Relaxed structures from a DFT study of Si on C's site near the interface of SiO2 on the polar faces of 4H-SiC

They can include metastable forms and reference structures, such as a clean host or a free molecule. Learned potentials proposed many of the starting structures, and made any amorphous part.

A periodic cell (C181H16O126Si241, charge +2), relaxed in HSE06:
564
Lattice="10.6704 11.089 0 -11.524 11.089 0 -0.8096 0.6209 25.9901" pbc="T T T"
C 4.051 4.632 0.509
C 3.63 15.724 0.513
C -7.932 7.628 0.634
C 3.163 7.626 0.64
C 0.965 5.301 0.737
C -4.943 6.865 0.713
C 6.149 6.862 0.711
C -2.823 9.032 0.721
C 8.267 9.033 0.709
C -3.563 12.138 0.746
C 7.534 12.133 0.749
C -6.594 12.723 0.664
C 4.506 12.725 0.664
C 0.541 16.392 0.734
C 1.883 2.383 0.777
C -1.086 3.051 0.805
C -1.914 6.07 0.821
C 0.182 8.293 0.822
C -5.794 9.82 0.797
C 5.301 9.819 0.797
C -8.783 10.563 0.773
C 2.316 10.564 0.777
C -0.674 11.206 0.787
C 10.42 11.205 0.776
C 1.459 13.472 0.778
C -1.513 14.144 0.806
C -4.495 14.982 0.789
C 6.605 14.981 0.791
C -2.343 17.159 0.818
C -0.247 19.381 0.815
Si 2.748 5.852 1.178
Si -7.9 13.988 1.244
Si 3.199 13.99 1.244
Si 2.323 16.944 1.176
Si -6.224 8.089 1.338
Si 4.872 8.087 1.34
Si -4.064 10.33 1.281
Si 7.031 10.327 1.283
Si -5.795 16.218 1.296
Si 5.308 16.221 1.299
Si 0.604 3.58 1.398
Si -2.36 4.322 1.401
Si -0.227 6.588 1.448
Si -3.245 7.324 1.36
Si 1.894 8.822 1.357
Si -1.116 9.503 1.392
Si -7.066 11.045 1.373
Si 4.032 11.046 1.374
Si -10.068 11.753 1.39
Si 1.031 11.754 1.397
Si -4.931 13.267 1.361
Si 6.169 13.267 1.361
Si 0.178 14.671 1.397
Si -2.79 15.412 1.4
Si -0.655 17.676 1.444
Si -3.676 18.412 1.353
Si 1.466 19.91 1.35
Si -1.546 20.591 1.381
Si -1.893 12.458 1.512
Si 9.204 12.455 1.51
C 2.752 5.847 3.134
C 2.326 16.936 3.13
C -3.218 7.324 3.243
C -6.218 8.077 3.223
C 4.878 8.076 3.227
C 1.909 8.811 3.247
C -4.06 10.318 3.201
C 7.035 10.316 3.203
C -4.928 13.245 3.248
C 6.17 13.245 3.249
C -7.902 13.992 3.172
C 3.196 13.991 3.174
C -5.797 16.204 3.201
C 5.303 16.205 3.202
C -3.648 18.412 3.239
C 1.48 19.898 3.239
C 0.622 3.614 3.276
C -2.358 4.362 3.274
C -0.217 6.578 3.302
C -1.093 9.527 3.274
C -7.061 11.04 3.251
C 4.038 11.041 3.256
C -10.054 11.761 3.27
C 1.046 11.761 3.278
C -1.919 12.482 3.348
C 9.178 12.481 3.345
C 0.195 14.702 3.276
C -2.788 15.45 3.273
C -0.646 17.664 3.298
C -1.524 20.613 3.265
Si 2.345 4.131 3.825
Si 4.45 6.344 3.826
Si -4.503 8.578 3.836
Si 6.594 8.575 3.837
Si -6.212 14.481 3.846
Si 4.886 14.483 3.844
Si 1.917 15.221 3.823
Si 4.023 17.436 3.823
Si 0.215 1.9 3.925
Si -0.648 4.85 3.896
Si -3.657 5.601 3.856
Si 1.502 7.078 3.857
Si -1.512 7.81 3.894
Si -7.488 9.312 3.866
Si 3.61 9.312 3.872
Si 0.622 10.031 3.89
Si -2.369 10.755 3.906
Si 8.729 10.754 3.901
Si -5.35 11.522 3.865
Si 5.748 11.523 3.865
Si -8.337 12.273 3.859
Si 2.761 12.274 3.863
Si -0.213 12.989 3.929
Si -3.224 13.726 3.896
Si 7.876 13.728 3.892
Si -1.077 15.937 3.896
Si -4.086 16.687 3.855
Si 1.073 18.166 3.851
Si -1.941 18.896 3.888
Si 0.194 21.119 3.88
C 2.352 4.135 5.739
C -3.648 5.605 5.749
C 4.46 6.35 5.735
C -6.638 6.351 5.729
C -4.501 8.573 5.736
C 6.596 8.571 5.742
C -6.205 14.477 5.748
C 4.893 14.479 5.748
C 1.922 15.223 5.738
C -4.077 16.69 5.749
C 1.073 18.169 5.748
C 0.209 1.905 5.799
C -0.645 4.86 5.776
C 1.504 7.084 5.758
C -1.504 7.816 5.778
C -7.484 9.311 5.76
C 3.616 9.312 5.775
C 0.631 10.037 5.789
C -2.365 10.76 5.788
C 8.732 10.761 5.783
C -5.347 11.512 5.757
C 5.751 11.514 5.765
C -8.333 12.269 5.762
C 2.766 12.27 5.774
C -0.217 12.991 5.808
C -3.22 13.726 5.777
C 7.879 13.73 5.774
C -1.075 15.943 5.776
C -1.934 18.901 5.773
C 0.201 21.125 5.775
Si 0.65 3.637 6.377
Si -2.359 4.373 6.366
Si -5.361 5.124 6.354
Si 2.772 5.851 6.385
Si -0.206 6.589 6.372
Si -3.226 7.339 6.359
Si -6.205 8.076 6.365
Si 4.894 8.069 6.368
Si -9.182 8.805 6.383
Si 1.917 8.807 6.395
Si -1.079 9.539 6.404
Si -4.075 10.284 6.394
Si 7.026 10.282 6.388
Si -7.053 11.033 6.386
Si 4.046 11.034 6.388
Si -10.033 11.764 6.398
Si 1.064 11.764 6.408
Si -1.938 12.489 6.388
Si 9.163 12.492 6.378
Si -4.932 13.232 6.375
Si 6.17 13.239 6.367
Si -7.903 13.988 6.385
Si 3.193 13.995 6.38
Si 0.221 14.725 6.38
Si -2.79 15.455 6.371
Si -5.787 16.205 6.36
Si 2.343 16.943 6.378
Si -0.635 17.673 6.366
Si -3.652 18.419 6.359
Si -1.503 20.625 6.392
C -2.349 4.373 8.247
C -5.359 5.128 8.241
C -3.222 7.348 8.237
C -5.787 16.208 8.248
C -0.628 17.678 8.245
C -3.653 18.426 8.239
C -1.506 1.401 8.254
C 0.658 3.64 8.257
C 2.773 5.853 8.288
C -0.194 6.598 8.252
C -6.199 8.076 8.261
C 4.898 8.068 8.276
C -9.178 8.808 8.274
C 1.924 8.81 8.302
C -1.069 9.548 8.294
C -4.071 10.288 8.287
C 7.033 10.287 8.291
C -7.051 11.03 8.283
C 4.053 11.034 8.317
C -10.033 11.769 8.289
C 1.068 11.771 8.313
C -1.935 12.487 8.264
C -4.934 13.223 8.258
C 6.174 13.234 8.258
C -7.899 13.984 8.285
C 3.196 13.994 8.289
C 0.229 14.726 8.263
C -2.783 15.453 8.252
C 2.342 16.943 8.279
C -1.497 20.632 8.278
Si -1.041 3.118 8.838
Si -4.085 3.885 8.82
Si -1.919 6.134 8.815
Si -1.475 14.203 8.847
Si -4.522 14.951 8.833
Si -2.348 17.209 8.82
Si 1.066 5.356 8.908
Si -4.919 6.85 8.881
Si -7.895 7.581 8.906
Si 3.201 7.57 8.927
Si 0.211 8.315 8.912
Si -2.786 9.06 8.905
Si -5.777 9.795 8.916
Si 5.339 9.776 8.895
Si -8.752 10.533 8.907
Si 2.336 10.532 8.914
Si -11.744 11.274 8.899
Si -0.654 11.277 8.918
Si -3.642 12.014 8.91
Si 7.469 12.02 8.899
Si -6.631 12.748 8.934
Si 4.477 12.782 8.902
Si -9.601 13.499 8.918
Si 1.493 13.508 8.928
Si -7.478 15.702 8.918
Si 3.62 15.722 8.912
Si 0.636 16.446 8.907
Si -5.345 17.92 8.893
Si -0.212 19.396 8.892
Si -3.202 20.134 8.89
C -1.029 3.104 10.7
C -4.088 3.883 10.672
C -1.914 6.145 10.662
C -1.462 14.19 10.709
C -4.53 14.939 10.684
C -2.348 17.215 10.67
C 1.064 5.353 10.819
C -4.912 6.851 10.779
C -7.887 7.584 10.81
C 3.207 7.571 10.844
C 0.224 8.318 10.809
C -2.776 9.063 10.803
C -5.773 9.795 10.821
C 5.35 9.775 10.847
C -8.754 10.536 10.795
C -11.749 11.28 10.794
C -0.643 11.291 10.815
C -3.638 12.016 10.816
C 7.472 12.025 10.818
C -9.603 13.507 10.824
C 1.496 13.521 10.841
C -7.474 15.702 10.827
C 3.628 15.724 10.822
C 0.636 16.441 10.819
C -5.347 17.923 10.798
C -0.212 19.388 10.783
C -3.197 20.129 10.785
C 2.353 10.543 10.875
C -6.633 12.745 10.863
C 4.484 12.798 10.875
Si -2.334 4.381 11.075
Si -2.784 15.45 11.088
Si 4.089 11.045 11.193
Si -1.479 1.438 11.44
Si 0.62 3.629 11.446
Si -5.308 5.123 11.38
Si -0.241 6.576 11.388
Si -3.195 7.319 11.38
Si -9.181 8.814 11.406
Si -1.061 9.562 11.412
Si -4.064 10.289 11.438
Si 7.085 10.28 11.401
Si -10.032 11.774 11.399
Si 1.049 11.812 11.446
Si -1.941 12.524 11.444
Si -4.911 13.253 11.446
Si 6.231 13.305 11.41
Si -5.741 16.174 11.392
Si 2.344 16.962 11.443
Si -0.672 17.659 11.392
Si -3.624 18.385 11.384
Si -1.477 20.634 11.384
Si 2.773 5.835 11.461
Si 4.904 8.035 11.495
Si -6.181 8.077 11.456
Si 1.922 8.786 11.467
Si -7.061 11.006 11.475
Si -7.911 13.99 11.496
Si 3.168 14.042 11.508
Si 0.174 14.727 11.46
C -2.322 4.376 12.798
C -2.782 15.434 12.812
C -5.256 5.111 13.26
C -0.284 6.54 13.284
C -3.174 7.288 13.274
C -9.195 8.818 13.277
C -1.047 9.582 13.288
C 7.139 10.244 13.294
C -4.066 10.278 13.327
C -10.031 11.776 13.257
C 1.014 11.826 13.309
C -5.688 16.134 13.275
C 2.355 17.005 13.343
C -0.701 17.628 13.293
C -3.606 18.355 13.28
C -1.456 20.638 13.256
C -1.491 1.46 13.424
C 0.573 3.63 13.394
C 2.787 5.839 13.369
C 4.939 7.975 13.446
C -6.162 8.068 13.396
C 1.874 8.764 13.351
C -7.064 10.984 13.399
C -1.986 12.546 13.402
C -4.9 13.253 13.379
C 6.271 13.367 13.356
C 0.123 14.727 13.421
C -7.932 14.003 13.456
C 3.143 14.141 13.463
Si -0.874 4.815 13.831
Si -3.429 5.465 13.781
Si -1.485 7.833 13.847
Si 6.091 11.625 13.797
Si -1.337 15.895 13.848
Si -3.881 16.518 13.796
Si -1.908 18.903 13.843
Si -2.664 2.939 13.864
Si 4.569 6.21 13.944
Si -6.537 6.325 13.91
Si 1.394 7.015 13.922
Si -10.439 10.057 13.877
Si 0.648 10.079 13.931
Si -2.369 10.776 13.939
Si 8.832 10.763 13.923
Si -3.184 13.977 13.864
Si 0.998 18.204 13.887
Si 0.252 1.882 13.988
Si 2.253 4.168 14.04
Si -4.42 8.531 13.955
Si 6.685 8.491 13.965
Si -7.523 9.226 14.028
Si -5.345 11.51 13.972
Si -8.348 12.234 13.961
Si -0.305 12.985 14.007
Si -6.168 14.471 13.966
Si 4.932 14.562 13.963
Si 1.781 15.386 14.038
Si 2.497 12.568 14.166
Si 3.494 8.843 14.275
Si 4.033 10.997 14.278
C -2.341 4.436 15.122
C -2.807 15.496 15.132
H 0.835 18.283 15.333
H 1.225 7.017 15.373
O 5.381 11.499 15.412
O -6.318 6.163 15.534
O -1.538 7.945 15.476
O -10.418 10.222 15.52
O 8.743 10.509 15.549
O -1.979 19.034 15.472
O 0.434 1.66 15.646
O 4.742 6.065 15.576
O -4.096 8.545 15.584
O 6.995 8.577 15.585
O -7.765 8.946 15.64
O 0.794 10.292 15.561
O -2.356 10.497 15.569
O -5.456 11.5 15.587
O -8.567 12.12 15.589
O -6.011 14.659 15.597
O 5.099 14.725 15.592
O 1.496 15.648 15.642
O 1.967 4.408 15.653
O -0.287 12.681 15.665
O 3.193 8.449 15.811
O 2.185 12.622 15.784
Si -2.608 8.985 16.135
Si -3.025 20.087 16.127
H -2.355 4.467 16.206
Si -9.987 11.636 16.224
H -2.827 15.532 16.218
Si 0.918 11.739 16.32
Si 4.728 16.016 16.515
Si -6.39 15.91 16.55
H -0.739 1.744 17.05
Si -8.028 8.258 17.103
Si 5.637 11.734 17.11
H -1.313 12.805 17.06
Si 1.931 16.254 17.09
O 1.991 17.861 17.08
Si 2.317 4.92 17.154
Si -5.325 11.795 17.159
O 6.935 12.66 17.225
O 2.24 6.522 17.337
Si 2.904 7.987 17.336
O -4.111 12.837 17.346
O -7.695 15.517 17.417
O 3.405 15.653 17.359
O -4.871 5.294 17.652
O -2.351 8.896 17.701
O 5.797 10.237 17.665
O 4.339 12.487 17.679
O -5.33 16.316 17.688
O -2.802 20.028 17.693
O -6.576 8.161 17.78
O -9.887 11.499 17.824
O -6.665 12.498 17.753
O -1.175 1.463 17.864
O -5.046 10.366 17.881
O 1.124 11.453 17.884
O 4.361 7.986 18.023
O -9.02 9.117 18.044
O -1.563 12.642 17.978
O 1.928 8.996 18.125
O 1.423 4.255 18.315
Si 8.083 13.141 18.308
O 1.043 15.707 18.32
O -2.519 3.677 18.401
Si -2.98 13.236 18.427
O -2.884 14.858 18.534
O -2.199 6.395 18.65
Si -5.534 9.021 18.649
Si 5.463 8.968 18.657
O -2.628 17.548 18.722
Si -2.727 7.909 18.925
Si -9.624 10.32 18.943
Si -3.171 19.059 18.935
O -4.335 8.009 19.027
Si 1.382 10.26 18.982
O -4.786 19.149 19.007
Si 4.04 13.281 19.09
Si -5.245 4.985 19.239
Si -6.956 13.218 19.18
O 2.499 13.702 19.229
O 5.031 14.509 19.294
Si -5.703 16.066 19.288
Si -2.439 4.97 19.399
O -8.516 13.555 19.39
O -6.047 14.502 19.444
Si -2.889 16.147 19.514
Si 1.409 14.816 19.639
O -0.369 21.099 19.648
Si 1.844 3.519 19.709
O -0.02 9.997 19.701
O 7.669 12.457 19.712
O -3.405 12.539 19.817
H -6.78 16.927 19.763
H 4.376 16.94 19.765
O -6.252 9.465 20.01
O 4.883 9.591 20.005
O -3.888 5.125 20.108
O -8.581 10.63 20.163
O 2.465 10.592 20.157
O 4.452 12.233 20.229
O 0.058 14.11 20.168
O -4.363 16.317 20.158
O 0.517 2.795 20.282
O -2.069 8.483 20.269
O -6.491 12.149 20.282
O -2.506 19.674 20.251
O -1.285 4.724 20.487
Si -7.031 10.692 20.688
Si 4.003 10.755 20.673
O -1.804 15.911 20.678
Si -1.452 20.765 20.802
O 2.349 4.574 20.86
Si -1.084 9.621 20.851
O 1.985 15.734 20.867
Si 8.174 12.204 21.233
Si -0.562 3.505 21.275
O -1.955 10.894 21.325
O 9.212 10.962 21.275
Si -2.89 12.218 21.306
Si -0.973 14.665 21.301
O -1.681 2.436 21.702
O -1.973 13.489 21.741
O 1.035 6.657 21.763
O 0.614 17.773 21.763
O -0.278 8.976 22.095
O -0.685 20.091 22.057
Si 1.596 5.187 22.168
O -6.583 10.622 22.241
O 4.439 10.699 22.224
O -4.206 12.021 22.241
O 6.853 11.971 22.151
Si 1.21 16.321 22.177
O 0.326 4.186 22.468
O -0.03 15.289 22.482
Si 0.189 7.599 22.774
Si -0.236 18.721 22.762
Si -5.498 11.498 23.087
Si 5.58 11.509 23.062
O -1.131 6.757 23.225
O -1.553 17.88 23.227
O 2.493 5.415 23.498
O 2.097 16.568 23.507
O -6.339 12.622 23.847
O 4.794 12.656 23.85
O 1.155 7.892 24.045
O 0.724 19.018 24.036
O -2.288 4.458 24.137
O -2.698 15.554 24.13
O 3.697 14.79 24.246
O -1.342 2.036 24.33
O -6.033 6 24.323
O -7.163 8.196 24.287
O -4.419 8.245 24.307
O 3.929 8.205 24.287
O 2.355 10.114 24.35
O -4.942 10.645 24.327
O 6.141 10.631 24.281
O -1.774 13.127 24.347
O -7.374 14.784 24.253
O -6.486 17.093 24.309
O -4.854 19.327 24.304
O -8.72 10.129 24.352
O -2.392 10.384 24.366
O -11.108 11.243 24.353
O -0.008 11.26 24.358
O -8.922 12.691 24.396
O 2.199 12.673 24.389
O -2.832 21.478 24.352
Si -1.516 5.864 24.503
Si -1.935 16.967 24.495
Si -7.866 16.248 24.604
Si 3.246 16.263 24.613
Si -5.783 7.52 24.835
Si 5.303 7.516 24.832
Si -8.659 8.573 24.773
Si 2.43 8.563 24.778
Si 7.301 9.673 24.842
Si -7.457 13.289 24.771
Si 3.651 13.295 24.768
Si -3.783 9.672 24.858
Si -9.609 11.33 24.921
Si 1.49 11.328 24.924
Si -1.472 11.636 24.914
Si 9.623 11.633 24.902
Si -2.305 3.117 25.072
Si -2.735 14.216 25.073
O -0.106 5.656 25.319
O -0.527 16.756 25.314
O -2.539 6.768 25.381
O -4.086 13.239 25.362
O 7.023 13.22 25.364
O -2.968 17.857 25.378
H 0.992 3.015 25.673
H -0.646 8.871 25.717
H -6.634 10.454 25.695
H 4.461 10.452 25.695
H 0.567 14.1 25.674
H -5.276 15.588 25.685
H 5.827 15.588 25.687
H -1.074 19.955 25.71
